Relaxed surfaces of TaW2B (I41/amd)

Miller indices refer to the conventional cell with roughly a = 3.2 Å, c = 42.5 Å. A slab's termination, or an adsorbate's site, needn't be the most stable one. Unless it was free, the lattice is the bulk crystal's, which may come from another functional.

A (001) slab (4 B, 4 Ta and 8 W atoms), relaxed in r2SCAN:
16
Lattice="3.1966 0 0 0 3.1966 0 0 0 35.1436" pbc="T T F"
B 0 0.799 7.681
Ta 1.598 2.397 8.156
W 0 0.799 9.984
W 1.598 2.397 11.455
W 0 0.799 13.063
W 1.598 2.397 14.578
Ta 0 0.799 16.279
B 1.598 2.397 17.055
B 0 2.397 18.088
Ta 1.598 0.799 18.865
W 0 2.397 20.566
W 1.598 0.799 22.081
W 0 2.397 23.688
W 1.598 0.799 25.159
Ta 0 2.397 26.988
B 1.598 0.799 27.463

A (110) slab (20 B, 20 Ta and 40 W atoms), relaxed in r2SCAN:
80
Lattice="4.5207 0 0 -2.2604 21.2755 0 0 0 25.0716" pbc="T T F"
B 4.028 0.645 7.513
W 4 3.038 7.529
W 1.65 7.6 7.529
B 1.623 9.992 7.513
Ta 1.785 1.347 7.583
W 1.709 4.526 7.597
W -0.579 6.111 7.597
Ta -0.655 9.291 7.583
B 0.559 11.22 8.24
B -1.689 20.693 8.24
Ta 2.801 11.861 8.567
W 0.55 13.631 8.584
W 2.825 15.138 8.621
W 0.565 16.775 8.621
W -1.68 18.282 8.584
Ta 0.59 20.052 8.567
B 1.764 0.548 9.768
Ta 4.007 1.307 9.776
W 1.733 2.993 9.753
W 3.966 4.522 9.774
W 1.684 6.116 9.774
W -0.602 7.645 9.753
Ta 1.644 9.331 9.776
B -0.633 10.09 9.768
B 2.811 11.138 10.804
Ta 0.552 11.91 10.782
W 2.82 13.62 10.773
W 0.565 15.148 10.771
W -1.695 16.765 10.771
W 0.571 18.293 10.773
Ta -1.682 20.003 10.782
B 0.58 20.775 10.804
B 3.976 0.518 12.007
Ta 1.718 1.288 12.019
W 3.969 2.985 12.025
W 1.7 4.515 12.043
W -0.569 6.123 12.043
W 1.682 7.652 12.025
Ta -0.588 9.35 12.019
B 1.675 10.119 12.007
W 0.578 13.623 13.047
W 2.83 15.153 13.029
W 0.561 16.761 13.029
W -1.708 18.29 13.047
B 0.586 11.156 13.064
Ta 2.849 11.926 13.053
Ta 0.542 19.988 13.053
B -1.716 20.757 13.064
B 1.681 0.5 14.267
Ta 3.942 1.273 14.29
W 1.69 2.983 14.298
W 3.955 4.511 14.301
W 1.696 6.127 14.301
W -0.56 7.655 14.298
Ta 1.709 9.365 14.29
B -0.551 10.137 14.267
B 2.894 11.186 15.303
Ta 0.617 11.945 15.296
W 2.863 13.631 15.319
W 0.576 15.16 15.298
W -1.706 16.754 15.298
W 0.528 18.282 15.319
Ta -1.747 19.969 15.296
B 0.497 20.727 15.303
Ta 1.671 1.224 16.505
W 3.94 2.994 16.488
W 1.695 4.5 16.451
W -0.565 6.137 16.451
W 1.711 7.644 16.488
Ta -0.54 9.414 16.505
B 3.95 0.583 16.832
B 1.701 10.055 16.832
Ta 2.915 11.985 17.488
W 0.61 13.676 17.542
W 2.839 15.164 17.474
W 0.551 16.749 17.474
W -1.74 18.238 17.542
Ta 0.475 19.928 17.488
B 0.638 11.283 17.558
B -1.768 20.63 17.558

A (112) slab (20 B, 20 Ta and 40 W atoms), relaxed in r2SCAN:
80
Lattice="4.5207 0 0 0 21.3952 0 0 0 24.9057" pbc="T T F"
B 4.029 0.659 7.514
B 2.752 11.357 7.514
Ta 1.786 1.347 7.655
Ta 0.475 12.045 7.655
W 4.014 3.038 7.761
W 2.767 13.735 7.761
W 1.724 4.522 7.964
W 0.536 15.22 7.964
W 3.968 6.126 8.136
B 1.693 10.057 8.112
W 2.813 16.824 8.136
B 0.567 20.755 8.112
W 1.69 7.623 8.236
W 0.571 18.321 8.236
Ta 3.936 9.389 8.387
Ta 2.845 20.086 8.387
B 1.766 0.345 9.752
Ta 4.01 1.098 9.827
B 0.494 11.043 9.752
Ta 2.771 11.795 9.827
W 1.743 2.789 9.964
W 0.517 13.486 9.964
W 3.986 4.309 10.127
W 2.796 15.007 10.127
W 1.714 5.91 10.277
W 0.546 16.608 10.277
W 3.959 7.43 10.424
W 2.822 18.128 10.424
Ta 1.684 9.13 10.587
Ta 0.576 19.828 10.587
B 3.94 9.896 10.685
B 2.841 20.593 10.685
B 3.976 0.09 11.975
B 2.805 10.788 11.975
Ta 1.721 0.858 12.061
Ta 0.539 11.556 12.061
W 3.978 2.546 12.225
W 2.803 13.244 12.225
W 1.721 4.071 12.385
W 0.539 14.768 12.385
W 3.981 5.672 12.521
W 2.8 16.369 12.521
W 1.718 7.196 12.681
W 0.543 17.894 12.681
Ta 3.982 8.884 12.845
Ta 2.799 19.582 12.845
B 1.716 9.652 12.931
B 0.545 20.35 12.931
B 0.581 10.544 14.221
B 1.68 21.242 14.221
Ta 3.945 0.612 14.319
Ta 2.837 11.31 14.319
W 1.699 2.312 14.481
W 0.561 13.01 14.481
W 3.975 3.832 14.628
W 2.806 14.53 14.628
W 1.725 5.433 14.779
W 0.535 16.131 14.779
W 4.004 6.954 14.941
W 2.778 17.651 14.941
Ta 1.75 8.645 15.079
Ta 0.51 19.342 15.079
B 4.027 9.397 15.153
B 2.755 20.095 15.153
Ta 1.676 0.354 16.518
Ta 0.585 11.051 16.518
W 3.95 2.119 16.67
W 2.831 12.817 16.67
W 1.707 3.616 16.77
B 2.827 10.383 16.794
W 0.553 14.314 16.77
B 3.954 21.081 16.794
W 3.985 5.22 16.942
W 2.797 15.918 16.942
W 1.754 6.705 17.144
W 0.506 17.402 17.144
Ta 4.046 8.395 17.251
Ta 2.735 19.093 17.251
B 1.769 9.083 17.391
B 0.491 19.781 17.391

A (114) slab (20 B, 20 Ta and 40 W atoms), relaxed in r2SCAN:
80
Lattice="4.5207 0 0 2.2604 21.7505 0 0 0 25.7405" pbc="T T F"
B 4.025 0.716 7.531
Ta 1.785 1.384 7.753
W 5.109 17.318 7.756
W 2.831 18.752 7.922
W 4.017 3.053 8.022
B 2.826 21.12 7.955
Ta 5.109 20.449 8.228
W 1.727 4.51 8.372
B 2.756 11.333 8.619
W 3.967 6.082 8.702
Ta 4.988 12.027 8.827
W 1.684 7.558 8.948
B 1.677 10.006 9.117
W 2.765 13.701 9.094
Ta 3.92 9.295 9.282
W 5.048 15.161 9.433
W 2.806 16.711 9.643
B 1.772 0.183 9.748
Ta 4.014 0.912 9.887
W 5.086 18.254 10.04
W 1.746 2.576 10.19
Ta 2.844 19.925 10.358
W 3.986 4.07 10.5
B 5.106 20.687 10.554
W 1.716 5.645 10.809
B 5.019 10.797 10.797
Ta 2.769 11.544 10.961
W 3.96 7.14 11.108
W 5.032 13.196 11.267
Ta 1.683 8.812 11.442
B 3.938 9.567 11.618
W 2.783 14.687 11.594
W 5.049 16.263 11.916
B 6.24 21.431 11.92
Ta 1.724 0.432 12.082
W 2.801 17.769 12.234
W 3.98 2.096 12.413
Ta 5.063 19.439 12.592
W 1.723 3.592 12.723
B 2.808 20.195 12.755
W 3.984 5.17 13.017
B 2.808 10.317 12.985
Ta 5.063 11.072 13.149
W 1.72 6.665 13.327
W 2.801 12.743 13.506
Ta 3.984 8.329 13.659
B 1.719 9.081 13.821
W 5.049 14.249 13.825
W 2.784 15.825 14.147
B 3.939 20.945 14.122
Ta 6.204 21.7 14.299
W 5.033 17.316 14.473
W 1.7 1.621 14.633
Ta 2.77 18.968 14.78
W 3.976 3.117 14.932
B 5.019 19.715 14.943
W 1.725 4.691 15.24
B 5.106 9.825 15.186
Ta 2.843 10.586 15.383
W 4.006 6.185 15.55
W 5.086 12.258 15.7
Ta 1.754 7.85 15.853
B 4.033 8.578 15.992
W 2.805 13.801 16.098
W 5.049 15.351 16.308
Ta 3.921 21.217 16.458
W 2.765 16.811 16.647
B 6.198 20.505 16.623
W 3.945 1.203 16.792
Ta 4.988 18.484 16.913
W 1.707 2.679 17.039
B 2.756 19.178 17.122
W 3.986 4.251 17.369
Ta 5.109 10.062 17.512
W 1.756 5.708 17.718
B 2.825 9.392 17.787
W 2.831 11.76 17.819
Ta 4.045 7.378 17.988
W 5.109 13.193 17.984
B 1.764 8.045 18.21

A (1 0 15) slab (20 B, 20 Ta and 40 W atoms), relaxed in r2SCAN:
80
Lattice="3.1966 0 0 -1.5983 32.0536 0 0 0 24.6407" pbc="T T F"
B 2.397 3.02 7.669
Ta 0.799 21.978 7.666
W -0.799 24.315 7.835
W 0.799 26.482 7.924
Ta 2.397 5.484 7.957
W -0.799 28.748 8.021
W 0.799 30.911 7.979
Ta 0.799 1.278 8.098
B 0.799 3.696 8.079
W 0.799 7.821 8.138
B -0.799 20.351 8.128
W 2.397 9.977 8.3
W 0.799 12.233 8.443
B -0.799 18.481 8.398
W 2.397 14.379 8.528
Ta 0.799 16.778 8.743
Ta 0.799 19.632 9.602
B 2.397 0.603 9.716
W -0.799 21.974 9.924
Ta 2.397 3.014 10.013
W 0.799 24.162 9.986
B -0.799 17.925 10.128
W -0.799 26.4 10.118
W 0.799 28.615 10.149
W 0.799 5.361 10.16
W 2.397 7.589 10.28
B -0.799 16.066 10.337
Ta -0.799 30.961 10.253
B 0.799 1.312 10.466
W 0.799 9.842 10.481
W 2.397 12.055 10.575
Ta 0.799 14.366 10.814
Ta 0.799 17.247 11.722
W -0.799 19.565 11.983
B 0.799 30.276 11.951
Ta 2.397 0.632 12.147
W 0.799 21.767 12.092
B 2.397 15.542 12.175
W 0.799 2.971 12.309
W -0.799 24.034 12.268
W 0.799 26.243 12.332
W 2.397 5.181 12.373
W 0.799 7.448 12.548
B 2.397 13.672 12.466
Ta -0.799 28.582 12.494
W 2.397 9.65 12.658
B -0.799 30.992 12.69
Ta 0.799 11.967 12.919
Ta 0.799 14.848 13.827
W -0.799 17.159 14.066
W 0.799 19.373 14.16
B 0.799 27.902 14.175
B 2.397 13.148 14.303
W -0.799 21.625 14.361
Ta 0.799 30.307 14.388
W 0.799 0.6 14.491
W 2.397 2.815 14.523
B 2.397 11.29 14.513
W 0.799 23.854 14.481
Ta -0.799 26.201 14.628
W 0.799 5.053 14.655
W 2.397 7.24 14.716
B -0.799 28.612 14.925
Ta 0.799 9.582 15.039
Ta 0.799 12.436 15.898
W 2.397 14.836 16.113
B 2.397 10.734 16.243
W 0.799 16.982 16.198
W -0.799 19.238 16.341
B 2.397 8.863 16.513
W 0.799 21.393 16.503
Ta 0.799 27.936 16.542
W 2.397 0.466 16.62
B 0.799 25.518 16.562
W 0.799 2.732 16.717
Ta -0.799 23.73 16.683
W -0.799 30.357 16.662
W 2.397 4.899 16.806
Ta 0.799 7.236 16.975
B -0.799 26.195 16.972

A (116) slab (20 B, 20 Ta and 40 W atoms), relaxed in r2SCAN:
80
Lattice="4.5207 0 0 0 22.33 0 0 0 25.181" pbc="T T F"
W 1.673 5.397 7.696
W 2.848 16.562 7.696
W 3.944 6.809 7.999
B 0.5 10.532 7.981
W 0.577 17.974 7.999
B 4.02 21.697 7.981
Ta 1.79 0.032 8.267
B 3.944 9.168 8.29
Ta 2.731 11.197 8.267
B 0.577 20.333 8.29
Ta 1.661 8.465 8.472
Ta 2.86 19.63 8.472
W 4.015 1.672 8.689
W 0.506 12.837 8.689
W 1.734 3.09 9.16
W 2.787 14.255 9.16
W 3.975 4.612 9.513
W 0.545 15.777 9.513
W 1.695 6.106 10.059
B 2.751 9.791 10.124
W 2.826 17.271 10.059
B 1.77 20.956 10.124
Ta 0.506 10.506 10.343
Ta 4.015 21.671 10.343
Ta 3.937 7.738 10.538
Ta 0.584 18.903 10.538
W 1.75 0.952 10.803
B 1.674 8.478 10.813
W 2.77 12.117 10.803
B 2.847 19.643 10.813
W 3.997 2.401 11.266
W 0.523 13.566 11.266
W 1.734 3.934 11.734
W 2.787 15.099 11.734
W 3.982 5.399 12.195
B 0.545 9.079 12.237
W 0.539 16.564 12.195
B 3.976 20.244 12.237
Ta 2.801 9.814 12.472
Ta 1.72 20.979 12.472
Ta 1.72 7.024 12.709
Ta 2.801 18.189 12.709
B 3.976 7.76 12.944
B 0.545 18.925 12.944
W 3.982 0.275 12.986
W 0.539 11.44 12.986
W 1.734 1.74 13.447
W 2.787 12.905 13.447
W 3.997 3.272 13.915
W 0.523 14.437 13.915
W 1.75 4.721 14.378
B 2.847 8.361 14.368
W 2.77 15.886 14.378
B 1.674 19.526 14.368
Ta 0.584 9.101 14.643
Ta 3.937 20.266 14.643
Ta 4.015 6.332 14.838
Ta 0.506 17.497 14.838
B 1.77 7.047 15.057
W 2.826 10.733 15.122
B 2.751 18.212 15.057
W 1.695 21.898 15.122
W 3.975 1.062 15.668
W 0.545 12.227 15.668
W 1.734 2.583 16.021
W 2.787 13.748 16.021
W 4.015 4.002 16.492
W 0.506 15.167 16.492
Ta 2.86 8.374 16.709
Ta 1.661 19.539 16.709
Ta 1.79 5.642 16.914
B 0.577 7.671 16.891
Ta 2.731 16.807 16.914
B 3.944 18.836 16.891
B 4.02 6.307 17.2
W 0.577 10.029 17.182
B 0.5 17.472 17.2
W 3.944 21.194 17.182
W 1.673 0.277 17.485
W 2.848 11.442 17.485

A (118) slab (20 B, 20 Ta and 40 W atoms), relaxed in r2SCAN:
80
Lattice="4.5207 0 0 2.2604 23.117 0 0 0 25.0373" pbc="T T F"
B 6.337 22.1 7.649
W 2.769 13.382 7.671
W 1.657 5.009 7.877
Ta 5.196 20.021 7.963
Ta 4.092 22.782 7.977
W 5.043 14.68 8.225
B 2.912 20.795 8.15
W 3.933 6.377 8.309
W 4.044 1.234 8.539
B 5.024 10.038 8.629
B 3.922 8.686 8.828
W 2.811 16.126 8.776
Ta 1.643 7.966 8.933
Ta 2.733 10.745 8.912
W 1.741 2.597 9.133
W 5.088 17.501 9.273
W 5.018 12.301 9.45
W 3.97 4.072 9.631
B 4.011 21.176 9.643
Ta 2.846 19.071 9.84
Ta 6.272 21.892 9.983
W 2.776 13.737 10.133
B 5.112 19.788 10.225
W 1.688 5.508 10.302
W 1.757 0.319 10.579
B 2.746 9.168 10.677
W 5.047 15.21 10.763
Ta 3.93 7.086 10.937
Ta 5.018 9.861 10.966
W 4.006 1.714 11.164
B 1.665 7.802 11.275
W 2.793 16.605 11.348
W 2.765 11.43 11.567
B 6.235 20.25 11.688
W 1.735 3.197 11.769
Ta 5.054 18.17 11.998
Ta 3.98 20.967 12
W 5.034 12.841 12.17
B 2.801 18.878 12.285
W 3.979 4.613 12.357
W 6.24 22.548 12.68
B 5.061 8.283 12.752
W 2.773 14.32 12.867
Ta 1.72 6.194 13.037
Ta 2.794 8.991 13.039
W 1.735 0.847 13.268
B 3.974 6.911 13.349
W 5.025 15.731 13.47
W 5.053 10.556 13.689
B 3.926 19.359 13.762
W 4.006 2.329 13.873
Ta 2.758 17.3 14.071
Ta 6.191 20.075 14.1
W 2.787 11.951 14.274
B 5.006 17.993 14.36
W 1.757 3.725 14.458
W 3.949 21.653 14.735
B 2.852 7.373 14.812
W 5.037 13.424 14.904
Ta 4.012 5.269 15.055
Ta 5.107 8.09 15.198
B 1.751 5.985 15.394
W 6.23 23.089 15.406
W 2.757 14.86 15.588
W 2.827 9.66 15.764
W 1.741 1.447 15.904
Ta 4.993 16.416 16.125
Ta 3.903 19.195 16.104
B 6.182 18.475 16.209
W 5.072 11.035 16.261
B 2.764 17.123 16.408
W 4.044 2.81 16.498
W 6.193 20.784 16.728
W 2.783 12.481 16.812
B 0.652 6.366 16.887
Ta 1.831 4.379 17.061
Ta 2.936 7.14 17.074
W 3.917 22.151 17.16
B 4.077 5.061 17.388
W 5.029 13.779 17.367

A (1 1 14) slab (24 B, 24 Ta and 48 W atoms), relaxed in r2SCAN:
96
Lattice="4.5207 0 0 0 26.5141 0 0 0 24.926" pbc="T T F"
W 4.025 2.832 7.686
Ta 3.81 10.513 7.732
W 0.495 16.089 7.686
Ta 0.71 23.77 7.732
W 1.683 6.589 7.759
W 2.838 19.846 7.759
B 2.701 12.588 7.888
B 1.819 25.845 7.888
B 1.577 11.241 8.092
B 2.943 24.498 8.092
Ta 4.093 0.001 8.308
Ta 0.428 13.258 8.308
W 1.747 3.976 8.473
W 3.93 7.829 8.491
W 2.774 17.233 8.473
W 0.59 21.087 8.491
W 1.795 1.373 9.144
W 2.726 14.63 9.144
W 3.98 5.271 9.229
W 0.541 18.528 9.229
Ta 1.645 9.206 9.36
Ta 2.876 22.463 9.36
B 0.491 11.317 9.615
B 4.029 24.574 9.615
B 3.897 9.833 9.894
B 0.623 23.09 9.894
Ta 2.745 11.932 10.12
Ta 1.775 25.189 10.12
W 4.028 2.611 10.161
W 1.707 6.475 10.241
W 0.492 15.868 10.161
W 2.814 19.732 10.241
W 4.037 0.053 11.04
W 0.484 13.31 11.04
W 1.752 3.893 11.116
W 2.769 17.15 11.116
Ta 3.954 7.836 11.228
Ta 0.566 21.093 11.228
B 2.784 9.951 11.405
B 1.736 23.208 11.405
B 1.687 8.463 11.701
B 2.833 21.72 11.701
Ta 0.519 10.58 11.872
Ta 4.001 23.837 11.872
W 1.77 1.264 11.97
W 4.004 5.117 12.035
W 2.751 14.521 11.97
W 0.516 18.375 12.035
W 2.777 11.954 12.891
W 1.744 25.212 12.891
W 4.03 2.551 12.956
W 0.49 15.808 12.956
Ta 1.741 6.492 13.054
Ta 2.78 19.749 13.054
B 0.573 8.609 13.225
B 3.948 21.866 13.225
B 3.997 7.121 13.521
B 0.524 20.378 13.521
Ta 2.827 9.236 13.698
Ta 1.694 22.493 13.698
W 0.509 13.179 13.81
W 4.012 26.436 13.81
W 1.777 3.762 13.886
W 2.744 17.019 13.886
W 0.553 10.597 14.685
W 3.967 23.854 14.685
W 1.768 1.204 14.765
Ta 4.036 5.14 14.806
W 2.753 14.461 14.765
Ta 0.485 18.397 14.806
B 2.884 7.239 15.032
B 1.637 20.496 15.032
B 1.769 5.755 15.311
B 2.752 19.012 15.311
Ta 0.615 7.866 15.566
Ta 3.906 21.123 15.566
W 2.801 11.801 15.696
W 1.72 25.058 15.696
W 4.055 2.442 15.782
W 0.466 15.699 15.782
W 2.851 9.242 16.435
W 1.67 22.5 16.435
W 0.513 13.096 16.453
W 4.008 26.353 16.453
Ta 1.832 3.814 16.618
Ta 2.688 17.071 16.618
B 0.683 5.831 16.834
B 3.838 19.088 16.834
B 4.08 4.484 17.038
B 0.441 17.741 17.038
W 1.765 0.983 17.24
Ta 2.971 6.559 17.194
W 0.578 10.483 17.167
W 2.756 14.24 17.24
Ta 1.55 19.816 17.194
W 3.943 23.74 17.167
